Relaxed structures from a DFT study of the 30° Shockley partial in BP (F-43m)

They can include metastable forms and reference structures, such as a clean host or a free molecule. Learned potentials proposed many of the starting structures, and made any amorphous part.

A clean dipole's atoms and cell (144 B and 144 P atoms), relaxed in r2SCAN:
288
Lattice="17.1489 -15.7539 0.7958 16.2748 15.7539 -0.6512 0 0 6.4152" pbc="T T T"
P 10.005 7.537 -0.247
B 11.877 8.187 -0.156
B 22.995 8.188 -0.197
P 13.77 4.907 -0.102
P 19.335 4.908 -0.083
B 15.624 5.56 -0.082
B 21.173 5.57 -0.126
P 15.608 7.524 -0.095
P 21.156 7.524 -0.135
B 17.462 8.175 -0.09
P 17.467 10.138 -0.069
P 11.894 10.164 -0.136
B 13.769 10.806 -0.077
B 19.318 10.789 -0.087
P 17.544 2.287 -0.014
B 13.817 2.943 -0.049
B 19.378 2.948 -0.039
P 13.816 12.773 -0.014
P 19.342 12.752 -0.036
B 15.69 13.429 0.011
P 10.334 -0.369 0.145
P 15.791 -0.334 0.085
B 12.127 0.313 0.074
B 17.621 0.323 0.065
B 10.367 -2.345 0.241
B 21.47 -2.281 0.212
P 23.419 -5.549 0.361
B 8.579 -5.028 0.377
B 25.29 -4.865 0.449
P 8.58 -3.117 0.373
P 25.293 -2.861 0.407
P 6.72 -5.631 0.468
B 4.906 -2.35 0.572
B 27.211 -2.254 0.728
P 4.957 -0.354 0.704
B 3.176 0.331 0.787
P 32.966 -0.337 0.925
B 31.151 0.335 0.969
P 3.364 2.309 0.957
B 5.264 2.951 1.031
P 27.368 -0.284 1.089
P 5.305 4.922 1.101
B 27.601 3.023 1.228
P 27.62 4.964 1.257
B 7.187 5.551 1.256
B 9.07 8.211 1.323
P 9.144 2.239 1.43
P 25.769 2.394 1.411
P 10.962 4.9 1.423
B 23.935 5.607 1.373
P 23.924 7.546 1.38
B 11.002 2.928 1.489
B 22.142 2.966 1.505
P 16.56 4.905 1.531
P 22.106 4.924 1.465
B 12.825 5.56 1.482
B 18.405 5.559 1.521
P 12.814 7.532 1.465
P 18.387 7.519 1.509
B 14.677 8.181 1.505
B 20.232 8.172 1.481
P 14.689 10.148 1.528
P 20.232 10.126 1.498
B 16.551 10.799 1.545
P 7.674 -0.543 1.597
B 20.406 0.332 1.642
P 14.763 2.286 1.581
P 20.317 2.296 1.565
B 16.606 2.942 1.578
P 16.591 12.765 1.603
B 18.448 13.423 1.595
B 16.824 -12.772 1.746
P 13.026 -0.344 1.712
P 18.575 -0.33 1.672
P 24.076 -0.276 1.668
B 9.384 0.29 1.715
B 14.855 0.322 1.68
P 14.968 -13.434 1.753
P 16.868 -10.808 1.805
B 18.729 -10.155 1.823
P 18.745 -8.187 1.847
B 15.035 -7.531 1.842
P 15.021 -5.571 1.832
B 16.866 -4.914 1.821
P 11.289 -2.981 1.847
P 16.823 -2.952 1.775
B 13.113 -2.307 1.788
B 18.666 -2.294 1.773
B 13.186 -10.141 1.853
P 13.191 -8.186 1.871
B 20.608 -7.536 1.888
P 20.601 -5.564 1.871
B 11.32 -4.94 1.885
B 22.462 -4.902 1.93
P 22.431 -2.929 1.864
B 24.284 -2.233 1.922
P 24.353 -8.211 2.029
B 9.498 -7.565 1.968
P 9.491 -5.623 1.974
B 7.649 -2.439 1.964
B 25.764 0.535 1.986
P 26.233 -5.55 2.096
B 5.799 -4.984 2.095
P 5.811 -3.039 2.127
B 28.117 -4.922 2.252
P 28.155 -2.949 2.32
B 6.028 0.294 2.278
B 30.057 -2.314 2.394
P 2.267 -0.343 2.373
B 0.45 0.331 2.418
P 30.245 -0.334 2.558
B 28.466 0.337 2.635
P 6.214 2.258 2.627
P 28.514 2.332 2.776
B 8.131 2.867 2.941
P 8.132 4.87 2.904
B 26.7 5.615 2.882
B 24.84 3.114 2.978
P 24.841 5.014 2.972
B 10.005 5.548 2.992
P 10.005 7.538 2.961
B 23.002 8.179 3.011
P 11.96 2.275 3.14
P 23.057 2.333 3.113
P 13.768 4.906 3.106
P 19.34 4.907 3.124
B 15.623 5.559 3.126
B 21.179 5.568 3.081
P 15.608 7.524 3.113
P 21.159 7.523 3.072
B 11.877 8.189 3.054
B 17.462 8.176 3.117
P 17.47 10.14 3.137
P 11.892 10.167 3.074
B 13.766 10.807 3.134
B 19.323 10.792 3.119
B 23.091 0.354 3.218
P 17.55 2.288 3.192
B 13.812 2.94 3.161
B 19.385 2.946 3.167
P 13.81 12.775 3.199
P 19.358 12.756 3.169
B 15.682 13.43 3.224
P 17.727 -13.438 3.338
P 15.808 -0.333 3.289
P 21.304 -0.317 3.281
B 12.067 0.313 3.303
B 17.639 0.324 3.269
B 14.074 -12.762 3.384
B 19.6 -12.777 3.363
P 14.102 -10.801 3.437
P 19.65 -10.811 3.428
B 15.951 -10.148 3.419
P 15.961 -8.186 3.442
B 17.814 -7.532 3.447
P 17.802 -5.568 3.435
B 14.09 -4.92 3.436
P 14.051 -2.96 3.393
P 19.612 -2.949 3.402
B 15.884 -2.297 3.368
B 21.458 -2.28 3.423
P 10.233 -0.375 3.374
B 21.524 -10.166 3.488
P 10.428 -8.202 3.547
P 21.545 -8.19 3.508
B 12.266 -7.537 3.486
P 12.254 -5.584 3.478
B 19.654 -4.914 3.455
B 10.352 -2.331 3.453
B 23.416 -7.538 3.599
P 23.421 -5.55 3.568
B 8.554 -4.964 3.591
P 8.541 -3.002 3.589
P 25.306 -2.873 3.608
P 6.718 -5.626 3.677
B 25.295 -4.871 3.654
B 4.939 -2.352 3.777
B 27.235 -2.266 3.918
P 5.078 -0.373 3.886
B 25.8 0.53 3.874
B 3.248 0.321 3.965
P 27.478 -0.298 4.187
P 32.943 -0.337 4.155
B 31.124 0.334 4.203
P 3.376 2.303 4.156
B 5.271 2.942 4.228
P 5.309 4.918 4.304
B 27.615 3.028 4.406
P 25.794 2.389 4.476
P 27.625 4.967 4.456
B 7.19 5.549 4.461
B 9.069 8.212 4.532
P 9.118 2.23 4.646
P 10.956 4.895 4.632
B 23.934 5.608 4.607
P 23.924 7.548 4.604
B 10.989 2.92 4.698
B 22.138 2.967 4.723
P 16.561 4.905 4.738
P 22.104 4.925 4.682
B 12.822 5.557 4.69
B 18.406 5.559 4.727
P 12.813 7.529 4.672
P 18.386 7.518 4.716
B 14.677 8.178 4.712
B 20.231 8.17 4.688
P 14.691 10.146 4.734
P 20.229 10.124 4.707
P 24.181 -0.27 4.764
P 14.766 2.286 4.785
P 20.314 2.296 4.781
B 16.608 2.943 4.783
B 16.553 10.798 4.751
P 16.595 12.764 4.806
B 18.454 13.423 4.797
P 13.043 -0.343 4.9
P 18.565 -0.33 4.897
B 14.866 0.323 4.874
B 20.389 0.331 4.872
P 14.962 -13.434 4.968
B 16.821 -12.771 4.959
P 16.866 -10.807 5.014
B 18.727 -10.153 5.032
P 15.021 -5.571 5.041
B 16.865 -4.914 5.03
P 11.293 -2.982 5.047
P 16.821 -2.952 4.985
B 13.116 -2.307 4.989
B 18.663 -2.295 4.983
B 9.275 0.279 4.984
B 13.189 -10.138 5.057
P 13.192 -8.185 5.078
P 18.745 -8.185 5.055
B 15.036 -7.53 5.051
B 20.609 -7.533 5.096
P 20.604 -5.561 5.078
B 11.322 -4.941 5.087
B 22.468 -4.897 5.135
P 22.442 -2.92 5.067
B 24.307 -2.226 5.113
P 24.353 -8.211 5.236
B 9.499 -7.566 5.164
P 9.493 -5.625 5.162
P 26.23 -5.548 5.307
B 5.794 -4.988 5.307
B 7.624 -2.432 5.261
P 5.798 -3.047 5.353
B 28.111 -4.917 5.464
P 28.145 -2.939 5.536
B 30.041 -2.309 5.609
P 2.296 -0.344 5.559
B 0.478 0.331 5.607
B 5.913 0.312 5.551
P 7.614 -0.539 5.664
P 30.159 -0.324 5.793
P 6.189 2.271 5.849
B 28.315 0.36 5.873
P 28.469 2.337 5.988
P 8.128 4.873 6.114
B 26.705 5.605 6.088
B 8.121 2.876 6.153
B 24.902 2.961 6.177
P 24.873 4.933 6.175
B 10.004 5.548 6.2
P 11.97 2.276 6.344
P 23.082 2.313 6.314
B 23.226 0.358 6.399
P 17.736 -13.438 6.542
P 21.377 -0.319 6.469
B 14.053 -12.768 6.595
B 19.607 -12.779 6.566
P 14.094 -10.805 6.645
P 19.653 -10.812 6.632
B 15.947 -10.151 6.628
P 15.96 -8.187 6.65
P 17.803 -5.567 6.642
B 14.086 -4.92 6.644
P 14.045 -2.959 6.601
P 19.618 -2.946 6.607
B 15.879 -2.298 6.576
B 21.527 -10.169 6.694
P 21.546 -8.192 6.715
B 12.264 -7.539 6.694
B 17.814 -7.532 6.654
P 12.249 -5.584 6.686
B 19.657 -4.912 6.662
P 10.422 -8.2 6.754
B 23.417 -7.539 6.807

A clean dipole's atoms and cell (144 B and 144 P atoms), relaxed in r2SCAN:
288
Lattice="17.2237 -15.7579 0.9301 16.1946 15.7579 -0.7877 0 0 6.4152" pbc="T T T"
P 8.798 7.541 -0.372
B 10.669 8.183 -0.26
P 12.56 4.887 -0.19
B 14.418 5.551 -0.151
B 19.986 5.577 -0.164
P 14.404 7.518 -0.173
P 19.963 7.535 -0.18
B 16.261 8.179 -0.157
B 21.806 8.191 -0.229
P 21.8 10.143 -0.213
P 10.686 10.164 -0.242
B 12.561 10.804 -0.171
B 18.2 2.951 -0.07
P 18.147 4.913 -0.129
P 16.27 10.146 -0.144
B 18.124 10.807 -0.148
P 18.157 12.772 -0.105
B 14.476 13.43 -0.083
P 16.365 2.286 -0.047
P 14.652 -0.348 0.114
B 11.002 0.287 0.119
B 16.479 0.323 0.072
B 14.755 -2.311 0.212
B 20.316 -2.271 0.226
P 12.933 -2.985 0.27
P 11.145 -5.626 0.401
P 24.165 -2.868 0.41
B 9.287 -2.438 0.382
B 7.449 -4.98 0.515
B 24.16 -4.865 0.457
P 7.45 -3.036 0.542
B 3.813 -2.321 0.664
B 26.092 -2.267 0.725
B 7.642 0.298 0.675
B 24.64 0.532 0.659
P 29.824 -2.984 0.815
P 3.889 -0.335 0.766
B 2.071 0.336 0.803
B 4.051 2.986 0.939
P 26.32 -0.298 0.983
P 31.802 -0.34 0.959
B 29.974 0.327 0.998
P 7.817 2.262 1.012
P 30.062 2.313 1.089
B 5.97 5.597 1.066
B 26.438 3.025 1.181
P 26.438 4.962 1.225
P 24.617 2.392 1.251
B 9.733 2.863 1.331
P 9.729 4.864 1.292
P 20.914 4.934 1.44
B 11.604 5.53 1.384
B 22.743 5.616 1.372
P 11.602 7.513 1.364
P 17.19 7.528 1.448
P 22.727 7.558 1.369
B 13.47 8.169 1.42
B 19.039 8.189 1.431
P 13.485 10.141 1.435
P 19.043 10.152 1.444
B 20.891 10.81 1.41
P 13.566 2.267 1.528
P 19.136 2.302 1.548
B 15.413 2.937 1.534
B 20.958 2.975 1.491
P 15.361 4.901 1.47
B 17.209 5.564 1.469
B 15.35 10.8 1.463
P 15.39 12.767 1.509
B 17.249 13.434 1.513
P 23.024 -0.264 1.551
P 17.419 -0.33 1.694
B 13.688 0.307 1.704
B 19.234 0.338 1.659
P 19.402 -13.436 1.836
P 15.696 -2.963 1.823
B 17.528 -2.293 1.801
P 11.856 -0.38 1.78
B 15.72 -12.78 1.857
P 15.756 -10.815 1.898
P 21.32 -10.805 1.924
B 17.61 -10.152 1.894
P 17.624 -8.185 1.907
B 13.923 -7.549 1.93
B 19.481 -7.521 1.925
P 13.908 -5.592 1.915
P 19.473 -5.552 1.903
B 15.744 -4.924 1.88
B 21.333 -4.883 1.94
P 21.3 -2.909 1.87
B 11.992 -2.335 1.873
B 23.163 -2.219 1.912
B 12.085 -10.161 1.958
P 12.085 -8.217 1.977
P 23.214 -8.181 2.014
B 10.205 -4.964 2.016
P 10.182 -3.004 2.007
B 8.381 -7.563 2.083
B 25.084 -7.537 2.126
P 8.369 -5.619 2.099
P 25.097 -5.544 2.111
P 4.722 -2.987 2.239
B 6.576 -2.348 2.193
B 26.978 -4.92 2.279
P 27.007 -2.942 2.346
P 6.696 -0.368 2.287
B 28.902 -2.315 2.424
P 1.144 -0.335 2.39
B 4.861 0.328 2.36
P 4.977 2.31 2.533
P 29.008 -0.33 2.592
B 32.743 0.329 2.564
B 6.872 2.947 2.611
B 27.159 0.356 2.664
B 29.151 2.976 2.716
P 6.904 4.923 2.681
P 27.294 2.334 2.764
B 8.785 5.547 2.848
P 8.799 7.539 2.834
P 23.684 4.936 2.942
B 25.516 5.6 2.858
B 10.67 8.182 2.945
P 10.723 2.224 3.039
B 23.724 2.965 2.95
P 12.554 4.882 3.019
B 19.981 5.581 3.044
P 14.403 7.517 3.035
P 19.961 7.538 3.028
B 21.798 8.206 2.98
P 21.795 10.148 2.998
P 10.687 10.161 2.963
B 12.562 10.803 3.033
P 21.905 2.319 3.087
B 12.594 2.909 3.088
B 18.196 2.954 3.137
P 18.144 4.915 3.079
B 14.416 5.547 3.057
B 16.261 8.178 3.051
P 16.271 10.145 3.063
B 18.125 10.807 3.059
P 18.158 12.773 3.1
B 14.478 13.43 3.12
B 22.065 0.364 3.185
P 16.363 2.286 3.159
P 14.661 -0.348 3.306
P 20.219 -0.312 3.26
B 16.474 0.323 3.27
P 16.632 -13.442 3.443
B 18.491 -12.771 3.448
P 18.481 -2.942 3.425
B 14.756 -2.311 3.414
B 20.327 -2.273 3.431
B 10.895 0.274 3.388
P 12.989 -10.822 3.546
P 18.533 -10.805 3.494
B 14.837 -10.162 3.513
B 20.396 -10.145 3.523
P 14.846 -8.2 3.527
P 20.415 -8.173 3.539
B 16.694 -7.536 3.51
P 16.68 -5.572 3.49
B 12.974 -4.947 3.52
B 18.527 -4.907 3.49
P 12.935 -2.987 3.47
B 11.157 -7.574 3.59
B 22.281 -7.513 3.596
P 11.145 -5.631 3.588
P 22.283 -5.531 3.576
P 24.153 -2.856 3.624
P 9.309 -8.213 3.661
B 7.443 -4.982 3.73
B 24.155 -4.858 3.667
B 9.263 -2.433 3.679
P 7.438 -3.042 3.77
B 3.816 -2.323 3.867
B 7.533 0.313 3.949
P 29.828 -2.987 4.018
B 26.07 -2.256 3.95
P 3.907 -0.336 3.957
B 2.08 0.335 3.997
P 9.236 -0.539 4.071
P 31.81 -0.34 4.148
B 4.055 2.983 4.142
B 29.993 0.328 4.184
P 7.794 2.274 4.234
P 26.215 -0.286 4.299
P 30.066 2.312 4.291
B 5.971 5.594 4.271
B 26.424 3.02 4.419
P 26.432 4.961 4.442
B 9.723 2.872 4.542
P 9.725 4.869 4.502
P 24.594 2.395 4.6
P 20.915 4.932 4.639
B 11.602 5.532 4.592
B 22.743 5.612 4.553
P 11.601 7.515 4.572
P 22.726 7.553 4.557
B 13.469 8.17 4.628
B 19.038 8.189 4.64
P 13.484 10.144 4.643
B 20.885 10.807 4.621
P 13.575 2.268 4.733
P 19.138 2.301 4.748
B 15.417 2.939 4.741
B 20.961 2.973 4.689
P 15.363 4.902 4.677
B 17.21 5.565 4.677
P 17.19 7.527 4.656
P 19.04 10.15 4.653
B 15.349 10.801 4.671
P 15.389 12.77 4.717
B 17.251 13.434 4.721
B 19.244 0.338 4.847
P 17.418 -0.33 4.888
P 22.92 -0.271 4.87
B 13.745 0.307 4.892
P 19.405 -13.437 5.04
P 15.694 -2.961 5.031
B 17.528 -2.293 5.007
P 11.956 -0.374 4.968
B 15.721 -12.779 5.06
P 15.757 -10.815 5.104
P 21.321 -10.807 5.129
B 17.61 -10.152 5.101
P 17.624 -8.186 5.115
B 13.921 -7.547 5.138
B 19.479 -7.523 5.132
P 13.904 -5.589 5.123
P 19.47 -5.555 5.111
B 15.742 -4.923 5.088
P 21.289 -2.918 5.081
B 12.006 -2.35 5.077
B 23.14 -2.227 5.136
B 12.08 -10.158 5.169
P 12.08 -8.207 5.186
P 23.215 -8.183 5.22
B 10.231 -5.031 5.218
B 21.327 -4.888 5.15
P 10.221 -3.119 5.208
B 24.606 0.537 5.186
B 8.38 -7.572 5.286
B 25.086 -7.539 5.331
P 8.373 -5.632 5.303
P 25.1 -5.547 5.316
B 6.543 -2.344 5.403
B 26.983 -4.926 5.482
P 4.707 -2.992 5.45
P 27.016 -2.953 5.545
P 6.577 -0.349 5.518
B 28.917 -2.32 5.626
P 1.147 -0.335 5.597
B 4.793 0.338 5.593
P 4.966 2.317 5.748
P 29.09 -0.339 5.775
B 27.309 0.333 5.844
B 32.733 0.329 5.772
B 6.865 2.956 5.828
B 29.172 2.982 5.92
P 6.9 4.928 5.893
P 27.339 2.327 5.968
B 8.782 5.549 6.058
B 25.509 5.616 6.068
P 10.749 2.234 6.238
B 23.662 3.117 6.165
P 23.651 5.018 6.154
P 21.881 2.339 6.3
B 12.606 2.918 6.293
P 9.294 -0.544 6.419
B 21.932 0.36 6.417
P 20.149 -0.31 6.486
P 18.476 -2.946 6.634
P 16.628 -13.442 6.65
B 18.49 -12.773 6.655
P 18.532 -10.807 6.701
B 14.841 -10.16 6.719
B 20.396 -10.147 6.73
P 14.848 -8.199 6.733
P 20.415 -8.174 6.746
B 16.694 -7.536 6.717
P 16.679 -5.573 6.697
B 12.973 -4.945 6.734
B 18.524 -4.908 6.698
P 12.997 -10.818 6.751
B 11.157 -7.568 6.813
B 22.282 -7.515 6.803
P 22.285 -5.533 6.783
P 9.309 -8.203 6.873

A clean dipole's atoms and cell (142 B and 142 P atoms), relaxed in r2SCAN:
284
Lattice="17.1322 -15.7046 0.8359 16.1381 15.7046 -0.8883 0 0 6.4152" pbc="T T T"
P 8.765 7.501 -0.426
B 21.72 8.176 -0.357
P 12.482 4.842 -0.268
B 19.9 5.561 -0.27
P 14.334 7.483 -0.266
P 19.881 7.514 -0.293
B 16.188 8.144 -0.258
B 10.624 8.153 -0.339
P 10.636 10.135 -0.332
P 16.199 10.109 -0.251
P 21.719 10.126 -0.339
B 12.504 10.773 -0.272
B 18.051 10.768 -0.262
B 18.115 2.936 -0.158
P 18.065 4.894 -0.225
B 14.342 5.512 -0.239
P 18.088 12.728 -0.221
B 14.413 13.388 -0.199
P 16.281 2.27 -0.135
P 14.56 -0.354 0.001
P 20.142 -0.308 0.021
B 10.869 0.234 -0.013
B 16.395 0.317 -0.019
B 21.981 0.374 0
B 14.689 -2.302 0.12
B 20.26 -2.262 0.144
P 12.868 -2.964 0.178
P 11.072 -5.539 0.329
B 24.045 -4.853 0.332
P 24.051 -2.858 0.297
B 9.223 -2.303 0.381
B 7.422 -4.929 0.479
P 7.431 -2.97 0.523
B 25.952 -2.227 0.526
P 29.674 -2.964 0.606
B 3.801 -2.322 0.646
P 31.644 -0.334 0.729
P 26.088 -0.248 0.715
P 3.93 -0.35 0.756
B 7.613 0.234 0.753
B 2.094 0.326 0.787
B 29.811 0.34 0.75
P 29.924 2.317 0.885
B 4.06 2.951 0.924
P 7.809 2.183 0.996
B 26.305 3.014 1.015
B 5.965 5.542 1.042
P 26.317 4.956 1.062
P 24.494 2.362 1.181
P 9.688 4.831 1.234
B 22.656 5.587 1.226
P 22.64 7.533 1.226
B 9.684 2.836 1.275
P 20.828 4.918 1.33
B 11.547 5.5 1.308
P 11.549 7.483 1.283
P 17.114 7.497 1.346
B 13.408 8.139 1.328
B 18.958 8.159 1.32
P 13.423 10.11 1.335
P 18.963 10.114 1.33
B 20.806 10.77 1.288
P 13.481 2.238 1.44
B 15.33 2.913 1.447
B 20.873 2.964 1.397
P 15.284 4.872 1.38
B 17.13 5.538 1.373
B 15.283 10.764 1.357
P 15.324 12.728 1.396
B 17.184 13.386 1.399
P 19.055 2.291 1.458
P 11.745 -0.4 1.613
P 17.349 -0.33 1.609
P 22.93 -0.235 1.647
B 13.607 0.29 1.58
B 19.183 0.336 1.594
P 19.319 -13.401 1.73
P 15.628 -2.946 1.734
B 17.462 -2.284 1.714
B 15.638 -12.732 1.754
P 15.677 -10.773 1.803
P 21.228 -10.791 1.815
B 17.529 -10.12 1.795
P 17.543 -8.158 1.811
B 13.853 -7.507 1.845
B 19.396 -7.503 1.822
P 13.837 -5.556 1.83
P 19.39 -5.535 1.805
B 15.674 -4.901 1.79
B 21.245 -4.874 1.838
P 21.224 -2.898 1.783
B 11.943 -2.328 1.781
B 23.087 -2.202 1.837
B 12.013 -10.098 1.88
P 23.112 -8.179 1.894
P 12.011 -8.147 1.906
B 8.338 -7.518 2.032
B 24.969 -7.525 1.985
P 24.977 -5.534 1.971
B 10.148 -4.89 1.957
P 10.113 -2.896 1.955
P 8.331 -5.57 2.055
B 26.843 -4.895 2.094
P 26.873 -2.914 2.137
P 4.693 -2.985 2.224
B 6.527 -2.346 2.168
B 28.76 -2.296 2.212
P 6.735 -0.405 2.333
P 28.862 -0.32 2.33
B 32.587 0.329 2.349
P 1.151 -0.338 2.377
B 4.879 0.306 2.377
B 27.025 0.373 2.357
P 4.978 2.277 2.523
B 29.028 2.987 2.517
P 27.19 2.338 2.571
B 6.873 2.883 2.597
P 6.894 4.866 2.659
B 25.405 5.6 2.697
B 23.605 2.993 2.823
P 23.578 4.945 2.805
B 8.755 5.51 2.798
P 8.765 7.501 2.782
P 12.482 4.842 2.939
B 19.9 5.561 2.938
P 14.334 7.483 2.941
P 19.881 7.514 2.915
B 16.188 8.144 2.949
B 10.624 8.153 2.868
B 21.72 8.176 2.85
P 10.636 10.135 2.876
P 21.719 10.126 2.869
B 12.504 10.773 2.935
B 18.051 10.768 2.946
P 10.623 2.155 2.956
P 21.802 2.323 3.004
B 12.513 2.863 3.007
B 18.115 2.936 3.05
P 18.065 4.894 2.982
B 14.342 5.512 2.969
P 16.199 10.109 2.956
P 18.088 12.728 2.987
B 14.413 13.388 3.009
P 16.281 2.27 3.072
P 14.56 -0.354 3.208
P 20.142 -0.308 3.228
B 10.869 0.234 3.195
B 16.395 0.317 3.189
B 21.981 0.374 3.207
P 16.545 -13.396 3.341
B 18.406 -12.737 3.344
P 18.412 -2.929 3.338
B 14.689 -2.302 3.327
P 18.446 -10.776 3.393
B 14.765 -10.116 3.421
B 20.307 -10.128 3.417
P 14.773 -8.159 3.439
P 20.324 -8.158 3.434
B 16.618 -7.506 3.416
P 16.606 -5.548 3.398
B 12.91 -4.911 3.44
B 18.451 -4.889 3.395
P 12.868 -2.964 3.385
B 20.26 -2.262 3.352
P 12.92 -10.76 3.46
B 11.088 -7.497 3.531
B 22.184 -7.509 3.481
P 11.072 -5.539 3.537
P 22.186 -5.527 3.466
B 24.045 -4.853 3.54
P 24.051 -2.858 3.505
P 9.257 -8.159 3.61
B 9.223 -2.303 3.588
B 7.422 -4.929 3.687
P 7.431 -2.97 3.731
B 25.952 -2.227 3.734
P 29.674 -2.964 3.814
B 3.801 -2.322 3.853
P 31.644 -0.334 3.937
P 26.088 -0.249 3.922
P 3.93 -0.35 3.964
B 7.613 0.234 3.961
B 2.094 0.326 3.995
B 29.811 0.34 3.958
P 29.924 2.317 4.092
B 4.06 2.951 4.132
P 7.809 2.183 4.204
B 26.305 3.013 4.223
P 26.317 4.956 4.269
B 5.965 5.542 4.25
P 24.494 2.362 4.389
P 9.688 4.831 4.441
B 22.656 5.587 4.433
P 22.64 7.533 4.434
B 9.684 2.836 4.482
P 20.828 4.918 4.537
B 11.547 5.5 4.516
P 11.549 7.483 4.491
B 13.408 8.139 4.535
B 18.958 8.159 4.527
P 13.423 10.11 4.543
P 18.963 10.114 4.537
B 20.806 10.77 4.495
P 13.481 2.238 4.648
B 20.873 2.964 4.604
P 15.284 4.872 4.588
B 17.13 5.538 4.581
P 17.114 7.497 4.554
B 15.283 10.764 4.564
P 15.324 12.728 4.604
B 17.184 13.386 4.606
P 19.055 2.291 4.666
B 15.33 2.913 4.655
P 11.745 -0.4 4.821
P 17.349 -0.33 4.817
B 13.607 0.29 4.788
B 19.183 0.336 4.802
P 19.319 -13.401 4.938
P 15.628 -2.946 4.941
B 17.462 -2.284 4.922
P 22.929 -0.235 4.854
B 15.638 -12.732 4.962
P 15.677 -10.773 5.01
P 21.228 -10.791 5.023
B 17.529 -10.12 5.003
P 17.543 -8.158 5.019
B 19.396 -7.503 5.03
P 13.837 -5.556 5.038
P 19.39 -5.535 5.012
B 15.674 -4.901 4.998
B 21.245 -4.874 5.046
P 21.224 -2.898 4.99
B 11.943 -2.328 4.989
B 23.087 -2.201 5.045
B 12.013 -10.098 5.088
P 23.112 -8.179 5.102
P 12.011 -8.147 5.113
B 13.853 -7.507 5.053
B 8.338 -7.518 5.24
B 24.969 -7.525 5.193
P 24.977 -5.534 5.179
B 10.148 -4.89 5.164
P 10.113 -2.896 5.162
P 8.331 -5.57 5.262
B 26.843 -4.895 5.302
P 26.873 -2.914 5.345
P 4.693 -2.985 5.431
B 6.527 -2.346 5.376
B 28.76 -2.296 5.419
P 6.735 -0.405 5.541
P 28.862 -0.32 5.537
P 1.151 -0.338 5.585
B 4.879 0.306 5.585
B 32.587 0.329 5.557
B 27.025 0.373 5.565
P 4.978 2.277 5.731
B 29.028 2.987 5.725
P 27.19 2.338 5.779
B 6.873 2.883 5.805
P 6.894 4.866 5.866
B 25.405 5.6 5.905
B 23.605 2.993 6.03
P 23.578 4.945 6.012
B 8.755 5.51 6.006
P 10.623 2.155 6.163
P 21.802 2.323 6.211
B 12.513 2.863 6.215
P 16.545 -13.396 6.548
P 18.412 -2.929 6.545
B 18.406 -12.737 6.552
P 18.446 -10.776 6.601
B 14.765 -10.116 6.628
B 20.307 -10.128 6.624
P 14.773 -8.159 6.647
P 20.324 -8.158 6.641
B 16.618 -7.506 6.624
P 16.606 -5.548 6.606
B 12.91 -4.911 6.648
B 18.451 -4.889 6.602
P 12.92 -10.76 6.667
B 11.088 -7.497 6.739
B 22.184 -7.509 6.689
P 22.186 -5.527 6.674
P 9.257 -8.159 6.818

The stacking fault alone (6 B and 6 P atoms), relaxed in r2SCAN:
12
Lattice="2.7779 0 1.6038 -0.926 15.7656 -1.6038 0 0 3.2076" pbc="T T T"
B 1.389 5.591 0.802
P 1.389 7.556 0.802
B -0.463 10.829 0.802
P -0.463 12.791 0.802
B 1.389 13.449 0.802
P 1.389 15.434 0.802
B 0.463 0.331 2.406
P 0.463 2.315 2.406
B 2.315 2.976 2.406
P 2.315 4.937 2.406
B 0.463 8.21 2.406
P 0.463 10.174 2.406
